Relaxed surfaces of HfNi3 (I4/mmm)

Miller indices refer to the conventional cell with roughly a = 3.7 Å, c = 22.2 Å. A slab's termination, or an adsorbate's site, needn't be the most stable one. Unless it was free, the lattice is the bulk crystal's, which may come from another functional.

A (001) slab (3 Hf and 9 Ni atoms), relaxed in r2SCAN with the first 4 atoms held:
12
Lattice="3.6878 0 0 0 3.6878 0 0 0 24.3" pbc="T T F"
Ni 1.844 0 11.224
Ni 0 1.844 11.224
Ni 0 0 13.065
Hf 1.844 1.844 13.065
Ni 1.844 0 7.592
Ni 0 1.844 7.592
Ni 0 0 9.338
Hf 1.844 1.844 9.33
Ni 1.844 0 14.926
Ni 0 1.844 14.926
Ni 0 0 16.525
Hf 1.844 1.844 16.853

A (116) slab (15 Hf and 45 Ni atoms), relaxed in r2SCAN:
60
Lattice="5.2153 0 0 0 13.6035 0 0 0 23.6045" pbc="T T F"
Hf 2.608 3.034 7.525
Hf 0 7.598 7.521
Hf 2.608 12.183 7.543
Ni 1.219 0.804 7.641
Ni 3.996 0.804 7.641
Ni 0 3.105 7.64
Ni 1.296 5.326 7.604
Ni 3.919 5.326 7.604
Ni 2.608 7.634 7.598
Ni 1.312 9.876 7.599
Ni 3.903 9.876 7.599
Ni 0 12.154 7.564
Hf 2.608 6.106 9.619
Ni 2.608 10.619 9.63
Hf 0 10.664 9.645
Hf 0 1.569 9.703
Ni 2.608 1.609 9.669
Ni 1.322 3.833 9.679
Ni 3.893 3.833 9.679
Ni 0 6.126 9.668
Ni 1.284 8.357 9.653
Ni 3.931 8.357 9.653
Ni 1.329 12.893 9.701
Ni 3.887 12.893 9.701
Ni 0 0.11 11.843
Hf 2.608 0.06 11.812
Ni 1.313 2.35 11.821
Ni 3.903 2.35 11.821
Hf 0 4.606 11.802
Ni 2.608 4.606 11.802
Ni 1.313 6.861 11.783
Ni 3.903 6.861 11.783
Ni 0 9.102 11.762
Hf 2.608 9.152 11.793
Ni 1.309 11.408 11.802
Ni 3.906 11.408 11.802
Ni 0 3.086 13.937
Ni 1.322 5.379 13.925
Ni 3.893 5.379 13.925
Hf 0 7.643 13.902
Ni 2.608 7.603 13.936
Ni 1.329 9.923 13.904
Ni 3.887 9.923 13.904
Ni 1.284 0.855 13.951
Ni 3.931 0.855 13.951
Hf 2.608 3.105 13.986
Hf 0 12.151 13.959
Ni 2.608 12.197 13.974
Ni 2.608 1.577 16.007
Ni 1.296 3.886 16.001
Ni 3.919 3.886 16.001
Ni 0 6.107 15.965
Ni 1.219 8.408 15.964
Ni 3.996 8.408 15.964
Ni 0 10.661 16.041
Ni 1.312 12.939 16.005
Ni 3.903 12.939 16.005
Hf 0 1.614 16.084
Hf 2.608 6.178 16.079
Hf 2.608 10.633 16.061

A (118) slab (18 Hf and 54 Ni atoms), relaxed in r2SCAN with the first 28 atoms held:
72
Lattice="5.2153 0 0 2.6077 15.253 0 0 0 26.1163" pbc="T T F"
Ni 5.215 14.348 10.946
Hf 2.608 14.412 11.006
Ni 1.304 1.385 11.305
Ni 3.911 1.385 11.305
Hf 5.215 3.611 11.605
Ni 2.608 3.675 11.665
Ni 1.304 5.886 11.949
Ni 3.911 5.886 11.949
Hf 2.608 8.12 12.257
Ni 5.215 8.12 12.257
Ni 3.911 10.355 12.564
Ni 6.519 10.355 12.564
Ni 2.608 12.565 12.848
Hf 5.215 12.629 12.908
Ni 3.911 14.855 13.208
Ni 6.519 14.855 13.208
Hf 2.608 1.828 13.507
Ni 5.215 1.892 13.567
Ni 1.304 4.102 13.852
Ni 3.911 4.102 13.852
Ni 2.608 6.337 14.159
Hf 5.215 6.337 14.159
Ni 3.911 8.571 14.467
Ni 6.519 8.571 14.467
Hf 2.608 10.846 14.811
Ni 5.215 10.782 14.751
Ni 3.911 13.072 15.111
Ni 6.519 13.072 15.111
Ni 1.29 5.015 7.676
Ni 3.926 5.015 7.676
Hf 5.215 7.208 7.842
Ni 2.608 7.233 7.921
Ni 3.894 9.44 8.212
Ni 6.537 9.44 8.212
Hf 2.608 11.695 8.446
Ni 5.215 11.719 8.533
Ni 3.912 13.926 8.845
Ni 6.519 13.926 8.845
Ni 5.215 0.902 9.123
Hf 2.608 0.951 9.086
Ni 1.218 3.144 9.395
Ni 3.998 3.144 9.395
Hf 2.608 5.406 9.732
Ni 5.215 5.452 9.764
Ni 3.926 7.666 10.061
Ni 6.505 7.666 10.061
Hf 5.215 9.921 10.314
Ni 2.608 9.933 10.366
Ni 3.892 12.134 10.67
Ni 6.539 12.134 10.67
Hf 5.215 0.034 15.438
Ni 2.608 0.071 15.459
Ni 1.284 2.317 15.743
Ni 3.931 2.317 15.743
Hf 2.608 4.533 16.083
Ni 5.215 4.545 16.086
Ni 1.339 6.842 16.329
Ni 3.876 6.842 16.329
Ni 2.608 9.005 16.672
Hf 5.215 9.079 16.83
Ni 3.822 11.294 16.947
Ni 6.608 11.294 16.947
Ni 2.608 13.538 17.31
Hf 5.215 13.489 17.319
Ni 1.312 0.509 17.578
Ni 3.903 0.509 17.578
Ni 2.608 2.706 17.87
Hf 5.215 2.708 17.966
Ni 1.359 4.926 18.236
Ni 3.856 4.926 18.236
Ni 5.215 6.884 18.31
Hf 2.608 7.223 18.482

A (114) slab (15 Hf and 45 Ni atoms), relaxed in r2SCAN with the first 24 atoms held:
60
Lattice="5.2153 0 0 2.6077 12.2905 0 0 0 26.4389" pbc="T T F"
Hf 2.608 10.077 11.042
Ni 5.215 10.077 11.042
Ni 3.911 7.857 11.441
Ni 6.519 7.857 11.441
Hf 5.215 5.588 11.818
Ni 2.608 5.668 11.855
Ni 1.304 3.379 12.222
Ni 3.911 3.379 12.222
Ni 2.608 1.09 12.59
Hf 5.215 1.169 12.627
Ni 3.911 11.191 13.004
Ni 6.519 11.191 13.004
Ni 2.608 8.971 13.403
Hf 5.215 8.971 13.403
Ni 3.911 6.751 13.803
Ni 6.519 6.751 13.803
Hf 2.608 4.482 14.179
Ni 5.215 4.561 14.216
Ni 1.304 2.272 14.584
Ni 3.911 2.272 14.584
Hf 2.608 0.063 14.988
Ni 2.608 12.274 14.951
Ni 3.911 10.084 15.365
Ni 6.519 10.084 15.365
Ni 1.295 5.47 7.7
Ni 3.92 5.47 7.7
Ni 2.608 3.346 7.942
Hf 5.215 3.276 7.921
Ni 1.311 1.101 8.372
Ni 3.905 1.101 8.372
Hf 5.215 11.167 8.678
Ni 2.608 11.217 8.773
Ni 3.938 8.977 9.139
Ni 6.492 8.977 9.139
Ni 5.215 6.788 9.404
Hf 2.608 6.761 9.484
Ni 1.291 4.474 9.891
Ni 3.925 4.474 9.891
Ni 5.215 2.204 10.247
Hf 2.608 2.254 10.248
Ni 3.936 12.283 10.66
Ni 6.495 12.283 10.66
Ni 5.215 7.836 15.762
Hf 2.608 7.867 15.811
Ni 1.288 5.649 16.152
Ni 3.928 5.649 16.152
Hf 5.215 3.389 16.543
Ni 2.608 3.41 16.564
Ni 1.305 1.119 16.974
Ni 3.911 1.119 16.974
Ni 5.215 11.147 17.26
Hf 2.608 11.224 17.368
Ni 3.921 8.974 17.673
Ni 6.51 8.974 17.673
Ni 2.608 6.71 18.057
Hf 5.215 6.752 18.123
Ni 1.317 4.506 18.446
Ni 3.898 4.506 18.446
Hf 2.608 2.273 18.791
Ni 5.215 2.374 18.77
